Relaxed structures from a DFT study of the reaction Ge2H6(g) → GeH3* + GeH3* (dissociative adsorption; GeH3 goes to the Ge atom and GeH3 to the Si atom) at neighbouring atoms of two dimers in one row (bare Si and bare Ge) on otherwise H-covered Si(001)-2×1

They can include metastable forms and reference structures, such as a clean host or a free molecule. Learned potentials proposed many of the starting structures, and made any amorphous part.

A slab (Ge3H52Si111), relaxed in r2SCAN+rVV10 with the first 64 atoms held:
166
Lattice="15.3748 0 0 0 15.3748 0 0 0 25" pbc="T T F"
H 1.922 0.789 6
H 5.766 0.789 6
H 9.609 0.789 6
H 13.453 0.789 6
H 1.922 3.055 6
H 5.766 3.055 6
H 9.609 3.055 6
H 13.453 3.055 6
H 1.922 4.633 6
H 5.766 4.633 6
H 9.609 4.633 6
H 13.453 4.633 6
H 1.922 6.899 6
H 5.766 6.899 6
H 9.609 6.899 6
H 13.453 6.899 6
H 1.922 8.476 6
H 5.766 8.476 6
H 9.609 8.476 6
H 13.453 8.476 6
H 1.922 10.742 6
H 5.766 10.742 6
H 9.609 10.742 6
H 13.453 10.742 6
H 1.922 12.32 6
H 5.766 12.32 6
H 9.609 12.32 6
H 13.453 12.32 6
H 1.922 14.586 6
H 5.766 14.586 6
H 9.609 14.586 6
H 13.453 14.586 6
Si 1.922 1.922 6.968
Si 5.766 1.922 6.968
Si 9.609 1.922 6.968
Si 13.453 1.922 6.968
Si 1.922 5.766 6.968
Si 5.766 5.766 6.968
Si 9.609 5.766 6.968
Si 13.453 5.766 6.968
Si 1.922 9.609 6.968
Si 5.766 9.609 6.968
Si 9.609 9.609 6.968
Si 13.453 9.609 6.968
Si 1.922 13.453 6.968
Si 5.766 13.453 6.968
Si 9.609 13.453 6.968
Si 13.453 13.453 6.968
Si 0 1.922 8.327
Si 3.844 1.922 8.327
Si 7.687 1.922 8.327
Si 11.531 1.922 8.327
Si 0 5.766 8.327
Si 3.844 5.766 8.327
Si 7.687 5.766 8.327
Si 11.531 5.766 8.327
Si 0 9.609 8.327
Si 3.844 9.609 8.327
Si 7.687 9.609 8.327
Si 11.531 9.609 8.327
Si 0 13.453 8.327
Si 3.844 13.453 8.327
Si 7.687 13.453 8.327
Si 11.531 13.453 8.327
Si 3.875 0.001 9.682
Si 7.656 0 9.684
Si 11.567 0.001 9.681
Si 15.342 0 9.685
Si 3.876 3.844 9.683
Si 7.654 3.844 9.683
Si 11.566 3.843 9.682
Si 15.343 3.844 9.684
Si 3.875 7.687 9.684
Si 7.655 7.688 9.686
Si 11.564 7.687 9.684
Si 15.342 7.688 9.685
Si 3.877 11.531 9.685
Si 7.654 11.531 9.685
Si 11.562 11.531 9.685
Si 15.341 11.531 9.685
Si 1.922 0 10.959
Si 9.614 0.001 10.954
Si 1.923 3.844 10.959
Si 9.612 3.842 10.952
Si 1.922 7.688 10.96
Si 9.611 7.688 10.961
Si 1.921 11.531 10.96
Si 9.607 11.529 10.96
Si 5.763 0.001 11.122
Si 13.453 0 11.127
Si 5.765 3.844 11.125
Si 13.454 3.843 11.125
Si 5.764 7.687 11.126
Si 13.452 7.688 11.127
Si 5.766 11.529 11.128
Si 13.451 11.532 11.127
Si 1.922 1.922 12.275
Si 9.612 1.922 12.27
Si 1.923 5.766 12.276
Si 9.612 5.761 12.268
Si 1.921 9.61 12.277
Si 9.605 9.609 12.28
Si 1.922 13.453 12.275
Si 9.613 13.455 12.269
Si 5.763 1.922 12.524
Si 13.453 1.922 12.528
Si 5.764 5.766 12.527
Si 13.453 5.764 12.526
Si 5.761 9.605 12.531
Si 13.448 9.611 12.529
Si 5.761 13.455 12.523
Si 13.45 13.453 12.529
Si 7.797 13.472 13.745
Si 0.109 1.922 13.768
Si 3.735 1.922 13.768
Si 7.796 1.926 13.758
Si 11.42 1.923 13.767
Si 0.108 5.764 13.767
Si 3.734 5.767 13.772
Si 7.799 5.76 13.758
Si 11.422 5.761 13.764
Si 0.105 9.61 13.767
Si 3.732 9.609 13.774
Si 7.791 9.59 13.767
Si 11.417 9.613 13.775
Si 0.108 13.454 13.768
Si 3.734 13.453 13.77
Si 11.418 13.453 13.772
Si 0.718 0 14.987
Si 3.127 0.001 14.989
Si 8.399 0.008 14.979
Si 10.807 0.003 14.987
Si 0.718 3.844 14.989
Si 3.126 3.844 14.989
Si 8.401 3.841 14.982
Si 10.81 3.843 14.988
Si 0.712 7.687 14.986
Si 3.119 7.687 14.991
Si 8.403 7.674 14.993
Si 10.81 7.682 14.98
Si 0.714 11.532 14.987
Si 3.122 11.533 14.99
Ge 8.373 11.538 15.038
Si 10.826 11.534 15.004
H 0.181 0 16.381
H 3.663 0.001 16.382
H 7.861 0.007 16.371
H 11.34 0.004 16.382
H 0.181 3.843 16.382
H 3.661 3.843 16.383
H 7.859 3.829 16.372
H 11.344 3.845 16.382
H 0.175 7.686 16.38
H 3.643 7.689 16.389
H 11.336 7.678 16.378
H 0.179 11.531 16.381
H 3.651 11.536 16.387
H 11.371 11.535 16.394
Ge 7.646 7.542 17.239
Ge 7.279 11.651 17.199
H 6.122 7.596 17.318
H 6.227 10.548 17.294
H 6.572 13 17.319
H 8.116 6.219 17.84
H 8.221 8.675 18.084
H 8.261 11.5 18.355

A slab (GeH46Si111), relaxed in r2SCAN+rVV10 with the first 64 atoms held:
158
Lattice="15.3748 0 0 0 15.3748 0 0 0 30" pbc="T T F"
H 1.922 0.789 6
H 5.766 0.789 6
H 9.609 0.789 6
H 13.453 0.789 6
H 1.922 3.055 6
H 5.766 3.055 6
H 9.609 3.055 6
H 13.453 3.055 6
H 1.922 4.633 6
H 5.766 4.633 6
H 9.609 4.633 6
H 13.453 4.633 6
H 1.922 6.899 6
H 5.766 6.899 6
H 9.609 6.899 6
H 13.453 6.899 6
H 1.922 8.476 6
H 5.766 8.476 6
H 9.609 8.476 6
H 13.453 8.476 6
H 1.922 10.742 6
H 5.766 10.742 6
H 9.609 10.742 6
H 13.453 10.742 6
H 1.922 12.32 6
H 5.766 12.32 6
H 9.609 12.32 6
H 13.453 12.32 6
H 1.922 14.586 6
H 5.766 14.586 6
H 9.609 14.586 6
H 13.453 14.586 6
Si 1.922 1.922 6.968
Si 5.766 1.922 6.968
Si 9.609 1.922 6.968
Si 13.453 1.922 6.968
Si 1.922 5.766 6.968
Si 5.766 5.766 6.968
Si 9.609 5.766 6.968
Si 13.453 5.766 6.968
Si 1.922 9.609 6.968
Si 5.766 9.609 6.968
Si 9.609 9.609 6.968
Si 13.453 9.609 6.968
Si 1.922 13.453 6.968
Si 5.766 13.453 6.968
Si 9.609 13.453 6.968
Si 13.453 13.453 6.968
Si 0 1.922 8.327
Si 3.844 1.922 8.327
Si 7.687 1.922 8.327
Si 11.531 1.922 8.327
Si 0 5.766 8.327
Si 3.844 5.766 8.327
Si 7.687 5.766 8.327
Si 11.531 5.766 8.327
Si 0 9.609 8.327
Si 3.844 9.609 8.327
Si 7.687 9.609 8.327
Si 11.531 9.609 8.327
Si 0 13.453 8.327
Si 3.844 13.453 8.327
Si 7.687 13.453 8.327
Si 11.531 13.453 8.327
Si 3.876 0.001 9.682
Si 7.656 0 9.684
Si 11.567 0 9.682
Si 15.343 0.001 9.682
Si 3.875 3.843 9.682
Si 7.655 3.844 9.683
Si 11.568 3.843 9.68
Si 15.343 3.843 9.682
Si 3.875 7.687 9.683
Si 7.656 7.689 9.687
Si 11.559 7.689 9.688
Si 15.341 7.687 9.683
Si 3.876 11.531 9.684
Si 7.656 11.53 9.687
Si 11.56 11.53 9.688
Si 15.341 11.531 9.683
Si 1.922 0 10.957
Si 9.613 0 10.957
Si 1.922 3.843 10.957
Si 9.613 3.842 10.951
Si 1.92 7.687 10.957
Si 9.605 7.694 10.973
Si 1.921 11.531 10.957
Si 9.606 11.528 10.971
Si 5.764 0.003 11.122
Si 13.456 0.002 11.122
Si 5.764 3.842 11.121
Si 13.455 3.843 11.123
Si 5.763 7.685 11.123
Si 13.453 7.686 11.124
Si 5.765 11.531 11.127
Si 13.453 11.532 11.126
Si 1.922 1.922 12.273
Si 9.612 1.923 12.269
Si 1.921 5.765 12.273
Si 9.612 5.763 12.272
Si 1.919 9.609 12.272
Si 9.612 9.613 12.311
Si 1.922 13.453 12.273
Si 9.614 13.452 12.278
Si 5.765 1.923 12.525
Si 13.454 1.922 12.525
Si 5.758 5.763 12.521
Si 13.455 5.762 12.524
Si 5.751 9.606 12.524
Si 13.457 9.608 12.525
Si 5.76 13.457 12.523
Si 13.456 13.457 12.523
Si 0.109 1.922 13.766
Si 3.735 1.922 13.767
Si 7.798 1.928 13.76
Si 11.422 1.923 13.764
Si 7.787 5.746 13.755
Si 0.109 5.765 13.766
Si 3.732 5.765 13.767
Si 11.426 5.761 13.763
Si 0.109 9.609 13.767
Si 3.727 9.608 13.768
Si 7.76 9.591 13.787
Si 11.443 9.609 13.783
Si 0.109 13.454 13.766
Si 3.733 13.454 13.767
Si 7.788 13.48 13.755
Si 11.431 13.458 13.767
Si 8.424 7.667 14.919
Si 0.718 0 14.986
Si 3.126 0.001 14.987
Si 8.404 0.013 14.981
Si 10.812 0.003 14.985
Si 0.717 3.843 14.986
Si 3.125 3.843 14.987
Si 8.406 3.839 14.986
Si 10.814 3.843 14.985
Si 0.716 7.686 14.986
Si 3.124 7.686 14.988
Si 10.82 7.682 14.982
Si 0.716 11.532 14.986
Si 3.125 11.532 14.986
Ge 8.405 11.541 15.017
Si 10.863 11.537 14.995
H 0.182 0 16.38
H 3.662 0.001 16.38
H 7.865 0.011 16.373
H 11.346 0.007 16.38
H 0.181 3.843 16.38
H 3.661 3.844 16.38
H 7.867 3.841 16.378
H 11.349 3.843 16.379
H 0.179 7.686 16.38
H 3.66 7.687 16.381
H 11.333 7.667 16.383
H 0.18 11.532 16.379
H 3.66 11.531 16.38
H 11.407 11.548 16.384

A slab (Ge3H52Si111), relaxed in r2SCAN+rVV10 with the first 64 atoms held:
166
Lattice="15.3748 0 0 0 15.3748 0 0 0 30" pbc="T T F"
H 1.922 0.789 6
H 5.766 0.789 6
H 9.609 0.789 6
H 13.453 0.789 6
H 1.922 3.055 6
H 5.766 3.055 6
H 9.609 3.055 6
H 13.453 3.055 6
H 1.922 4.633 6
H 5.766 4.633 6
H 9.609 4.633 6
H 13.453 4.633 6
H 1.922 6.899 6
H 5.766 6.899 6
H 9.609 6.899 6
H 13.453 6.899 6
H 1.922 8.476 6
H 5.766 8.476 6
H 9.609 8.476 6
H 13.453 8.476 6
H 1.922 10.742 6
H 5.766 10.742 6
H 9.609 10.742 6
H 13.453 10.742 6
H 1.922 12.32 6
H 5.766 12.32 6
H 9.609 12.32 6
H 13.453 12.32 6
H 1.922 14.586 6
H 5.766 14.586 6
H 9.609 14.586 6
H 13.453 14.586 6
Si 1.922 1.922 6.968
Si 5.766 1.922 6.968
Si 9.609 1.922 6.968
Si 13.453 1.922 6.968
Si 1.922 5.766 6.968
Si 5.766 5.766 6.968
Si 9.609 5.766 6.968
Si 13.453 5.766 6.968
Si 1.922 9.609 6.968
Si 5.766 9.609 6.968
Si 9.609 9.609 6.968
Si 13.453 9.609 6.968
Si 1.922 13.453 6.968
Si 5.766 13.453 6.968
Si 9.609 13.453 6.968
Si 13.453 13.453 6.968
Si 0 1.922 8.327
Si 3.844 1.922 8.327
Si 7.687 1.922 8.327
Si 11.531 1.922 8.327
Si 0 5.766 8.327
Si 3.844 5.766 8.327
Si 7.687 5.766 8.327
Si 11.531 5.766 8.327
Si 0 9.609 8.327
Si 3.844 9.609 8.327
Si 7.687 9.609 8.327
Si 11.531 9.609 8.327
Si 0 13.453 8.327
Si 3.844 13.453 8.327
Si 7.687 13.453 8.327
Si 11.531 13.453 8.327
Si 3.883 -0.001 9.688
Si 7.657 0 9.688
Si 11.56 0 9.685
Si 15.341 0 9.683
Si 3.872 3.843 9.68
Si 7.651 3.844 9.682
Si 11.563 3.845 9.684
Si 15.341 3.842 9.681
Si 3.878 7.688 9.683
Si 7.657 7.688 9.685
Si 11.568 7.686 9.68
Si 15.345 7.688 9.682
Si 3.877 11.533 9.684
Si 7.652 11.53 9.687
Si 11.559 11.53 9.688
Si 15.341 11.532 9.683
Si 1.923 -0.001 10.955
Si 1.919 3.841 10.957
Si 9.604 3.834 10.957
Si 1.925 7.691 10.959
Si 9.615 7.7 10.956
Si 1.922 11.534 10.956
Si 9.605 11.54 10.967
Si 9.609 15.36 10.967
Si 5.76 3.834 11.119
Si 13.454 3.837 11.121
Si 5.767 7.699 11.126
Si 13.456 7.69 11.12
Si 5.761 11.542 11.129
Si 13.453 11.538 11.123
Si 5.772 15.363 11.137
Si 13.451 15.372 11.122
Si 1.921 1.92 12.273
Si 9.608 1.915 12.275
Si 1.919 5.765 12.268
Si 9.622 5.771 12.262
Si 1.926 9.613 12.276
Si 9.619 9.613 12.287
Si 9.589 13.447 12.301
Si 1.921 13.455 12.274
Si 5.767 1.919 12.528
Si 13.451 1.918 12.525
Si 5.744 5.763 12.506
Si 13.465 5.762 12.511
Si 5.77 9.62 12.528
Si 13.456 9.613 12.517
Si 13.436 13.457 12.529
Si 5.798 13.448 12.555
Si 7.771 5.715 13.742
Si 0.107 1.919 13.765
Si 3.734 1.918 13.767
Si 7.796 1.905 13.771
Si 11.421 1.909 13.769
Si 0.11 5.764 13.765
Si 3.727 5.761 13.764
Si 11.44 5.752 13.753
Si 0.106 9.612 13.759
Si 3.738 9.62 13.776
Si 11.441 9.663 13.769
Si 7.791 9.763 13.775
Si 7.815 13.37 13.828
Si 11.411 13.433 13.777
Si 0.099 13.458 13.756
Si 3.741 13.455 13.76
Si 8.487 7.736 14.669
Si 10.869 7.703 14.932
Si 0.715 3.841 14.984
Si 3.123 3.84 14.985
Si 8.421 3.826 14.989
Si 10.826 3.839 14.983
Si 0.712 7.69 14.979
Si 3.119 7.687 14.976
Si 0.698 11.538 14.977
Si 3.102 11.546 14.982
Si 10.772 11.539 15.023
Si 8.391 15.346 14.981
Si 0.715 15.372 14.984
Si 3.124 15.371 14.985
Si 10.802 15.362 14.986
Ge 8.293 11.529 15.39
H 5.47 9.783 16.234
H 7.924 7.729 16.301
H 11.476 11.527 16.345
H 7.876 0.015 16.384
H 11.341 0.006 16.379
H 0.181 3.846 16.379
H 3.659 3.848 16.38
H 7.877 3.865 16.38
H 11.353 3.858 16.381
H 0.185 7.688 16.376
H 3.646 7.66 16.376
H 11.232 7.674 16.381
H 0.166 11.534 16.373
H 3.605 11.566 16.39
H 0.18 15.373 16.378
H 3.657 15.373 16.38
Ge 5.879 9.764 17.696
Ge 7.837 8.376 17.797
H 9.194 9.033 17.987
H 6.242 11.146 18.205
H 4.779 9.125 18.54
H 7.767 7.073 18.589

A slab (Ge3H52Si111), relaxed in r2SCAN+rVV10 with the first 64 atoms held:
166
Lattice="15.3748 0 0 0 15.3748 0 0 0 30" pbc="T T F"
H 1.922 0.789 6
H 5.766 0.789 6
H 9.609 0.789 6
H 13.453 0.789 6
H 1.922 3.055 6
H 5.766 3.055 6
H 9.609 3.055 6
H 13.453 3.055 6
H 1.922 4.633 6
H 5.766 4.633 6
H 9.609 4.633 6
H 13.453 4.633 6
H 1.922 6.899 6
H 5.766 6.899 6
H 9.609 6.899 6
H 13.453 6.899 6
H 1.922 8.476 6
H 5.766 8.476 6
H 9.609 8.476 6
H 13.453 8.476 6
H 1.922 10.742 6
H 5.766 10.742 6
H 9.609 10.742 6
H 13.453 10.742 6
H 1.922 12.32 6
H 5.766 12.32 6
H 9.609 12.32 6
H 13.453 12.32 6
H 1.922 14.586 6
H 5.766 14.586 6
H 9.609 14.586 6
H 13.453 14.586 6
Si 1.922 1.922 6.968
Si 5.766 1.922 6.968
Si 9.609 1.922 6.968
Si 13.453 1.922 6.968
Si 1.922 5.766 6.968
Si 5.766 5.766 6.968
Si 9.609 5.766 6.968
Si 13.453 5.766 6.968
Si 1.922 9.609 6.968
Si 5.766 9.609 6.968
Si 9.609 9.609 6.968
Si 13.453 9.609 6.968
Si 1.922 13.453 6.968
Si 5.766 13.453 6.968
Si 9.609 13.453 6.968
Si 13.453 13.453 6.968
Si 0 1.922 8.327
Si 3.844 1.922 8.327
Si 7.687 1.922 8.327
Si 11.531 1.922 8.327
Si 0 5.766 8.327
Si 3.844 5.766 8.327
Si 7.687 5.766 8.327
Si 11.531 5.766 8.327
Si 0 9.609 8.327
Si 3.844 9.609 8.327
Si 7.687 9.609 8.327
Si 11.531 9.609 8.327
Si 0 13.453 8.327
Si 3.844 13.453 8.327
Si 7.687 13.453 8.327
Si 11.531 13.453 8.327
Si 3.882 -0.001 9.688
Si 7.657 0 9.688
Si 11.56 0.001 9.685
Si 15.34 0.001 9.684
Si 3.872 3.842 9.679
Si 7.652 3.844 9.68
Si 11.568 3.843 9.679
Si 15.344 3.843 9.682
Si 3.878 7.689 9.684
Si 7.658 7.688 9.685
Si 11.568 7.688 9.68
Si 15.345 7.688 9.683
Si 3.876 11.533 9.684
Si 7.651 11.53 9.689
Si 11.555 11.528 9.691
Si 15.339 11.532 9.684
Si 9.611 3.825 10.947
Si 1.922 0.002 10.954
Si 1.922 3.844 10.959
Si 1.925 7.693 10.96
Si 9.616 7.699 10.957
Si 1.92 11.536 10.956
Si 9.6 11.533 10.974
Si 9.608 15.356 10.966
Si 5.759 3.834 11.117
Si 13.456 3.837 11.121
Si 5.768 7.701 11.126
Si 13.455 7.692 11.121
Si 5.759 11.543 11.13
Si 13.45 11.538 11.124
Si 5.771 15.364 11.135
Si 13.45 15.372 11.123
Si 9.632 5.759 12.244
Si 1.922 1.922 12.274
Si 9.609 1.912 12.273
Si 1.923 5.768 12.272
Si 1.923 9.616 12.277
Si 9.608 9.605 12.302
Si 9.587 13.445 12.302
Si 1.919 13.458 12.272
Si 5.767 1.92 12.527
Si 13.451 1.918 12.525
Si 5.745 5.764 12.501
Si 13.466 5.763 12.511
Si 5.77 9.622 12.531
Si 13.449 9.615 12.52
Si 13.433 13.457 12.531
Si 5.798 13.451 12.554
Si 7.784 5.715 13.711
Si 11.439 5.751 13.75
Si 0.108 1.921 13.766
Si 3.736 1.921 13.767
Si 7.797 1.908 13.769
Si 11.421 1.906 13.767
Si 0.111 5.765 13.765
Si 3.733 5.767 13.772
Si 0.102 9.617 13.759
Si 3.737 9.627 13.775
Si 11.434 9.666 13.78
Si 7.778 9.774 13.8
Si 7.813 13.37 13.829
Si 11.407 13.43 13.78
Si 0.097 13.46 13.756
Si 3.74 13.459 13.756
Si 8.485 7.729 14.648
Si 10.868 7.7 14.936
Si 0.715 -0.001 14.984
Si 0.716 3.843 14.985
Si 3.125 3.842 14.986
Si 8.423 3.834 14.978
Si 10.828 3.837 14.98
Si 0.706 7.695 14.978
Si 3.113 7.697 14.976
Si 0.699 11.541 14.977
Si 10.759 11.542 15.034
Si 3.103 11.553 14.981
Si 8.39 15.348 14.978
Si 3.124 15.373 14.984
Si 10.8 15.361 14.985
Ge 8.274 11.545 15.418
H 8.089 7.744 16.348
H 11.471 11.532 16.35
H 0.18 0.001 16.378
H 3.658 -0.001 16.379
H 7.874 0.019 16.381
H 11.338 0.007 16.379
H 0.183 3.848 16.38
H 3.661 3.849 16.382
H 7.873 3.884 16.368
H 11.353 3.856 16.378
H 0.182 7.69 16.377
H 3.625 7.685 16.382
H 11.213 7.664 16.389
H 0.167 11.537 16.373
H 3.608 11.574 16.386
H 6.052 6.337 16.476
H 5.441 10.049 16.652
Ge 6.878 7.288 17.332
Ge 5.826 9.36 17.946
H 7.648 6.513 18.396
H 4.597 9.018 18.78
H 6.82 10.176 18.752

A slab (Ge3H52Si111), relaxed in r2SCAN+rVV10 with the first 64 atoms held:
166
Lattice="15.3748 0 0 0 15.3748 0 0 0 30" pbc="T T F"
H 1.922 0.789 6
H 5.766 0.789 6
H 9.609 0.789 6
H 13.453 0.789 6
H 1.922 3.055 6
H 5.766 3.055 6
H 9.609 3.055 6
H 13.453 3.055 6
H 1.922 4.633 6
H 5.766 4.633 6
H 9.609 4.633 6
H 13.453 4.633 6
H 1.922 6.899 6
H 5.766 6.899 6
H 9.609 6.899 6
H 13.453 6.899 6
H 1.922 8.476 6
H 5.766 8.476 6
H 9.609 8.476 6
H 13.453 8.476 6
H 1.922 10.742 6
H 5.766 10.742 6
H 9.609 10.742 6
H 13.453 10.742 6
H 1.922 12.32 6
H 5.766 12.32 6
H 9.609 12.32 6
H 13.453 12.32 6
H 1.922 14.586 6
H 5.766 14.586 6
H 9.609 14.586 6
H 13.453 14.586 6
Si 1.922 1.922 6.968
Si 5.766 1.922 6.968
Si 9.609 1.922 6.968
Si 13.453 1.922 6.968
Si 1.922 5.766 6.968
Si 5.766 5.766 6.968
Si 9.609 5.766 6.968
Si 13.453 5.766 6.968
Si 1.922 9.609 6.968
Si 5.766 9.609 6.968
Si 9.609 9.609 6.968
Si 13.453 9.609 6.968
Si 1.922 13.453 6.968
Si 5.766 13.453 6.968
Si 9.609 13.453 6.968
Si 13.453 13.453 6.968
Si 0 1.922 8.327
Si 3.844 1.922 8.327
Si 7.687 1.922 8.327
Si 11.531 1.922 8.327
Si 0 5.766 8.327
Si 3.844 5.766 8.327
Si 7.687 5.766 8.327
Si 11.531 5.766 8.327
Si 0 9.609 8.327
Si 3.844 9.609 8.327
Si 7.687 9.609 8.327
Si 11.531 9.609 8.327
Si 0 13.453 8.327
Si 3.844 13.453 8.327
Si 7.687 13.453 8.327
Si 11.531 13.453 8.327
Si 3.883 -0.001 9.688
Si 7.657 0 9.688
Si 11.56 -0.001 9.685
Si 15.341 -0.001 9.684
Si 3.871 3.843 9.681
Si 7.65 3.845 9.683
Si 11.56 3.846 9.684
Si 15.341 3.843 9.682
Si 3.878 7.687 9.684
Si 7.657 7.687 9.685
Si 11.567 7.686 9.68
Si 15.345 7.687 9.683
Si 3.877 11.533 9.682
Si 7.654 11.531 9.687
Si 11.562 11.531 9.685
Si 15.342 11.532 9.684
Si 1.919 3.84 10.958
Si 9.602 3.839 10.96
Si 1.925 7.688 10.96
Si 9.615 7.701 10.956
Si 1.923 11.532 10.956
Si 9.609 11.546 10.961
Si 1.923 15.369 10.955
Si 9.609 15.361 10.965
Si 5.758 3.834 11.12
Si 13.451 3.838 11.121
Si 5.767 7.694 11.126
Si 13.455 7.694 11.121
Si 5.761 11.544 11.126
Si 13.454 11.538 11.124
Si 5.771 15.363 11.136
Si 13.451 15.367 11.122
Si 1.918 1.915 12.27
Si 9.607 1.916 12.273
Si 1.919 5.763 12.274
Si 9.616 5.776 12.269
Si 1.927 9.611 12.275
Si 9.623 9.62 12.277
Si 9.59 13.449 12.3
Si 1.925 13.451 12.277
Si 5.765 1.919 12.528
Si 13.448 1.914 12.52
Si 5.74 5.761 12.512
Si 13.459 5.766 12.51
Si 5.774 9.619 12.519
Si 13.455 9.616 12.521
Si 13.438 13.453 12.535
Si 5.8 13.449 12.554
Si 0.102 1.911 13.759
Si 3.73 1.912 13.763
Si 7.797 1.905 13.768
Si 11.421 1.907 13.764
Si 7.765 5.722 13.755
Si 0.103 5.763 13.762
Si 3.725 5.756 13.78
Si 11.437 5.758 13.758
Si 0.109 9.616 13.761
Si 3.744 9.616 13.767
Si 11.436 9.671 13.772
Si 7.797 9.781 13.755
Si 0.104 13.45 13.762
Si 7.816 13.368 13.827
Si 11.409 13.431 13.78
Si 3.746 13.45 13.762
Si 8.482 7.756 14.654
Si 10.867 7.712 14.94
Si 0.696 3.835 14.977
Si 3.1 3.825 14.983
Si 8.43 3.824 14.985
Si 10.834 3.837 14.979
Si 0.704 7.689 14.976
Si 3.109 7.692 14.973
Si 0.718 11.533 14.987
Si 3.127 11.536 14.988
Si 10.757 11.542 15.03
Si 8.391 15.347 14.979
Si 0.715 15.369 14.984
Si 3.124 15.366 14.985
Si 10.801 15.363 14.985
Ge 8.271 11.529 15.401
H 11.467 11.528 16.348
H 0.18 0 16.378
H 3.657 0.003 16.38
H 7.875 0.019 16.381
H 11.34 0.011 16.378
H 0.162 3.836 16.371
H 3.61 3.808 16.388
H 7.902 3.845 16.382
H 11.358 3.852 16.378
H 5.563 5.389 16.434
H 0.183 7.686 16.376
H 3.619 7.692 16.381
H 11.214 7.688 16.392
H 8.099 7.821 16.362
H 5.971 9.117 16.39
H 0.182 11.527 16.381
H 3.66 11.53 16.384
Ge 6.806 8.209 17.277
Ge 5.872 6.051 17.766
H 7.459 8.97 18.422
H 6.889 5.24 18.553
H 4.602 6.248 18.58

A slab (Ge3H52Si111), relaxed in r2SCAN+rVV10 with the first 64 atoms held:
166
Lattice="15.3748 0 0 0 15.3748 0 0 0 30" pbc="T T F"
H 1.922 0.789 6
H 5.766 0.789 6
H 9.609 0.789 6
H 13.453 0.789 6
H 1.922 3.055 6
H 5.766 3.055 6
H 9.609 3.055 6
H 13.453 3.055 6
H 1.922 4.633 6
H 5.766 4.633 6
H 9.609 4.633 6
H 13.453 4.633 6
H 1.922 6.899 6
H 5.766 6.899 6
H 9.609 6.899 6
H 13.453 6.899 6
H 1.922 8.476 6
H 5.766 8.476 6
H 9.609 8.476 6
H 13.453 8.476 6
H 1.922 10.742 6
H 5.766 10.742 6
H 9.609 10.742 6
H 13.453 10.742 6
H 1.922 12.32 6
H 5.766 12.32 6
H 9.609 12.32 6
H 13.453 12.32 6
H 1.922 14.586 6
H 5.766 14.586 6
H 9.609 14.586 6
H 13.453 14.586 6
Si 1.922 1.922 6.968
Si 5.766 1.922 6.968
Si 9.609 1.922 6.968
Si 13.453 1.922 6.968
Si 1.922 5.766 6.968
Si 5.766 5.766 6.968
Si 9.609 5.766 6.968
Si 13.453 5.766 6.968
Si 1.922 9.609 6.968
Si 5.766 9.609 6.968
Si 9.609 9.609 6.968
Si 13.453 9.609 6.968
Si 1.922 13.453 6.968
Si 5.766 13.453 6.968
Si 9.609 13.453 6.968
Si 13.453 13.453 6.968
Si 0 1.922 8.327
Si 3.844 1.922 8.327
Si 7.687 1.922 8.327
Si 11.531 1.922 8.327
Si 0 5.766 8.327
Si 3.844 5.766 8.327
Si 7.687 5.766 8.327
Si 11.531 5.766 8.327
Si 0 9.609 8.327
Si 3.844 9.609 8.327
Si 7.687 9.609 8.327
Si 11.531 9.609 8.327
Si 0 13.453 8.327
Si 3.844 13.453 8.327
Si 7.687 13.453 8.327
Si 11.531 13.453 8.327
Si 3.882 -0.001 9.688
Si 7.657 0 9.687
Si 11.562 0 9.686
Si 15.342 0 9.685
Si 3.871 3.843 9.679
Si 7.652 3.844 9.681
Si 11.567 3.844 9.682
Si 15.342 3.844 9.683
Si 3.877 7.688 9.682
Si 7.659 7.688 9.684
Si 11.569 7.687 9.681
Si 15.344 7.687 9.683
Si 3.874 11.533 9.682
Si 7.652 11.53 9.687
Si 11.558 11.529 9.69
Si 15.339 11.532 9.685
Si 1.921 3.842 10.959
Si 9.608 3.831 10.951
Si 1.923 7.691 10.959
Si 9.616 7.699 10.957
Si 1.92 11.535 10.956
Si 9.603 11.539 10.969
Si 1.923 15.373 10.957
Si 9.61 15.357 10.963
Si 5.759 3.833 11.115
Si 13.454 3.839 11.125
Si 5.768 7.699 11.121
Si 13.455 7.693 11.125
Si 5.758 11.547 11.123
Si 13.451 11.537 11.127
Si 5.771 15.363 11.133
Si 13.452 15.369 11.126
Si 1.922 1.92 12.274
Si 9.609 1.912 12.268
Si 1.922 5.767 12.272
Si 9.628 5.765 12.257
Si 1.922 9.613 12.273
Si 9.616 9.61 12.292
Si 9.589 13.447 12.302
Si 1.924 13.454 12.277
Si 5.765 1.919 12.524
Si 13.454 1.918 12.525
Si 5.741 5.763 12.499
Si 13.464 5.766 12.519
Si 5.765 9.623 12.515
Si 13.453 9.615 12.527
Si 13.437 13.454 12.537
Si 5.798 13.452 12.552
Si 7.772 5.72 13.725
Si 0.11 1.919 13.768
Si 3.736 1.918 13.767
Si 7.796 1.905 13.761
Si 11.421 1.903 13.762
Si 0.113 5.766 13.77
Si 3.731 5.766 13.771
Si 11.436 5.757 13.762
Si 0.109 9.617 13.765
Si 3.738 9.621 13.763
Si 11.434 9.668 13.783
Si 7.775 9.795 13.769
Si 7.813 13.371 13.825
Si 11.408 13.428 13.782
Si 0.104 13.453 13.764
Si 3.745 13.453 13.761
Si 8.469 7.754 14.628
Si 10.847 7.709 14.943
Si 0.719 3.842 14.987
Si 3.128 3.84 14.986
Si 8.421 3.828 14.975
Si 10.828 3.832 14.977
Si 0.717 7.694 14.982
Si 3.125 7.697 14.977
Si 0.719 11.536 14.987
Si 3.127 11.539 14.988
Si 10.748 11.542 15.035
Si 8.389 15.349 14.976
Si 0.719 15.371 14.986
Si 3.128 15.37 14.985
Si 10.799 15.362 14.984
Ge 8.258 11.541 15.412
H 7.924 7.948 16.278
H 0.185 0.001 16.381
H 3.662 0.002 16.38
H 7.871 0.023 16.378
H 11.337 0.012 16.378
H 0.186 3.845 16.383
H 3.668 3.848 16.381
H 11.357 3.837 16.375
H 7.867 3.852 16.365
H 0.191 7.689 16.38
H 3.652 7.695 16.378
H 11.182 7.684 16.399
H 0.183 11.531 16.381
H 3.663 11.53 16.382
H 11.457 11.53 16.353
H 6.125 6.278 16.619
Ge 7.097 7.138 17.411
H 9.806 5.422 17.69
H 6.373 8.28 18.112
Ge 8.787 5.984 18.664
H 8.12 4.866 19.45
H 9.44 6.984 19.604
